Relaxed surfaces of MoTi2Fe6 (I41/amd)

Miller indices refer to the conventional cell with roughly a = 4.8 Å, c = 20.4 Å. A slab's termination, or an adsorbate's site, needn't be the most stable one. Unless it was free, the lattice is the bulk crystal's, which may come from another functional.

A (211) slab (60 Fe, 10 Mo and 20 Ti atoms, net moment 129.5 μB), relaxed in r2SCAN with the first 32 atoms held:
90
Lattice="10.7506 0 0 -3.2358 10.2706 0 0 0 25.141" pbc="T T F"
Ti 4.875 3.794 10.656
Fe 2.693 1.975 10.921
Ti 0.578 0.182 11.192
Fe 0.526 2.989 11.278
Fe -1.091 8.123 11.274
Fe 4.284 8.122 11.277
Mo 0.53 5.812 11.366
Fe 9.133 4.006 11.634
Mo 6.984 2.2 11.901
Fe 6.989 5.024 11.989
Fe -0.005 10.161 11.99
Fe 5.37 10.16 11.993
Ti 6.937 7.831 12.075
Fe 4.822 6.037 12.346
Ti 2.64 4.219 12.611
Fe 4.297 1.918 12.704
Fe 9.672 1.918 12.704
Fe 2.679 7.054 12.704
Ti 2.717 9.888 12.798
Fe 0.535 8.07 13.063
Ti -1.579 6.276 13.334
Fe -0.013 3.947 13.416
Fe 5.362 3.946 13.418
Fe -1.632 9.083 13.419
Mo 1.609 1.636 13.508
Fe 6.975 10.101 13.775
Mo 4.827 8.295 14.043
Fe 8.068 0.847 14.131
Fe 1.074 5.985 14.132
Fe 6.449 5.984 14.135
Ti 8.016 3.654 14.217
Fe 5.901 1.861 14.487
Fe -0.597 2.087 7.404
Fe 8.099 3.109 7.686
Fe 6.17 8.184 7.716
Fe 1.002 8.338 7.771
Mo 8.19 0.334 7.938
Fe 5.906 4.174 8.079
Ti 8.001 5.906 8.076
Fe 5.37 0.004 8.368
Ti 3.777 2.312 8.446
Fe 3.808 5.166 8.375
Fe -3.179 10.253 8.351
Ti 3.673 7.982 8.623
Fe 1.581 6.186 8.753
Fe 1.109 1.962 9.091
Fe 6.436 2.03 9.092
Ti -0.493 4.305 9.122
Fe -0.545 7.135 9.106
Mo -0.506 9.933 9.33
Fe 8.051 8.189 9.435
Fe 7.53 4.046 9.846
Fe 2.157 4.055 9.779
Mo 5.873 6.382 9.793
Fe 5.919 9.198 9.843
Ti 9.134 1.742 9.994
Fe 3.726 10.211 10.225
Fe 3.198 6.076 10.54
Ti 1.54 8.375 10.52
Fe 4.839 0.952 10.558
Fe 8.602 6.102 10.578
Ti 3.699 0.037 14.711
Fe 3.762 2.877 14.849
Fe 7.507 7.994 14.824
Ti 3.831 5.726 14.892
Fe 2.16 8.037 14.865
Fe 1.649 3.891 15.161
Ti -0.526 2.093 15.422
Fe -0.558 4.923 15.566
Mo -0.529 7.729 15.619
Fe -2.193 10.052 15.579
Fe 3.185 10.061 15.637
Fe 8.051 5.904 15.985
Mo 5.919 4.137 16.093
Ti 5.827 9.752 16.192
Fe 2.14 1.802 16.32
Fe 7.518 1.872 16.33
Fe 5.888 6.947 16.299
Fe 3.768 7.934 16.672
Ti 1.713 6.158 16.796
Ti 4.786 1.525 16.96
Fe 3.251 3.841 17.018
Fe 1.475 8.962 17.003
Fe 8.611 3.866 17.099
Ti 7.963 8.208 17.343
Mo 0.552 3.741 17.409
Fe -0.643 9.959 17.376
Fe 0.241 0.852 17.554
Fe 4.37 5.77 17.643
Fe -0.826 6.116 17.628

A (114) slab (48 Fe, 8 Mo and 16 Ti atoms, net moment 101.8 μB), relaxed in r2SCAN with the first 26 atoms held:
72
Lattice="6.8105 0 0 3.4052 12.2622 0 0 0 26.0293" pbc="T T F"
Fe 1.701 5.181 11.137
Fe 6.809 11.313 11.134
Mo 4.257 10.127 11.367
Fe 5.106 2.811 11.598
Fe 6.809 8.94 11.6
Ti 2.554 7.804 11.863
Fe 1.703 0.457 12.075
Fe 6.81 6.588 12.075
Ti 4.257 5.373 12.287
Fe 6.812 4.237 12.55
Fe 8.515 10.366 12.553
Mo 2.554 3.05 12.783
Fe 6.812 1.863 13.016
Fe 5.109 7.996 13.013
Ti 4.257 0.727 13.279
Fe 1.703 5.643 13.491
Fe 3.405 11.774 13.491
Ti 5.959 10.558 13.703
Fe 5.106 3.289 13.968
Fe 3.404 9.422 13.966
Mo 7.662 8.235 14.199
Fe 1.701 0.919 14.429
Fe 3.404 7.049 14.432
Ti 5.959 5.913 14.695
Fe 3.405 4.697 14.907
Fe 8.513 10.828 14.907
Fe 5.468 11.705 7.433
Ti 4.149 4.386 7.836
Fe 8.171 9.596 7.829
Fe 6.771 3.34 7.909
Fe 6.764 0.906 8.246
Ti 2.492 2.016 8.22
Fe 5.4 6.846 8.393
Fe 1.646 4.727 8.747
Fe 3.405 10.827 8.685
Mo 7.671 12 8.736
Fe 3.391 8.452 9.133
Ti 5.878 9.657 9.146
Fe 5.087 2.317 9.157
Ti 7.71 7.312 9.562
Fe 3.416 6.109 9.673
Fe 5.065 12.246 9.709
Mo 5.994 4.914 9.981
Fe 3.395 3.743 10.196
Fe 8.542 9.872 10.152
Ti 0.825 2.603 10.498
Fe 5.092 7.525 10.618
Fe 3.396 1.404 10.677
Ti 5.976 0.188 10.923
Ti 7.639 3.472 15.108
Fe 3.415 2.354 15.38
Fe 5.112 8.473 15.402
Mo 5.983 1.168 15.586
Fe 6.826 12.238 15.806
Fe 8.502 6.111 15.877
Ti 4.232 11.105 16.051
Fe 6.78 9.876 16.34
Fe 5.107 3.775 16.439
Ti 2.491 8.755 16.515
Mo 4.313 6.368 16.834
Fe 1.744 1.409 16.874
Fe 6.849 7.539 16.856
Fe 6.827 5.18 17.318
Fe 8.495 11.321 17.308
Ti 2.587 4.042 17.387
Fe 6.826 2.767 17.746
Ti 4.309 1.535 17.795
Fe 4.964 8.824 17.78
Fe 2.126 6.674 18.13
Mo 5.816 11.367 18.063
Fe 6.846 0.38 18.202
Fe 3.321 10.237 18.612
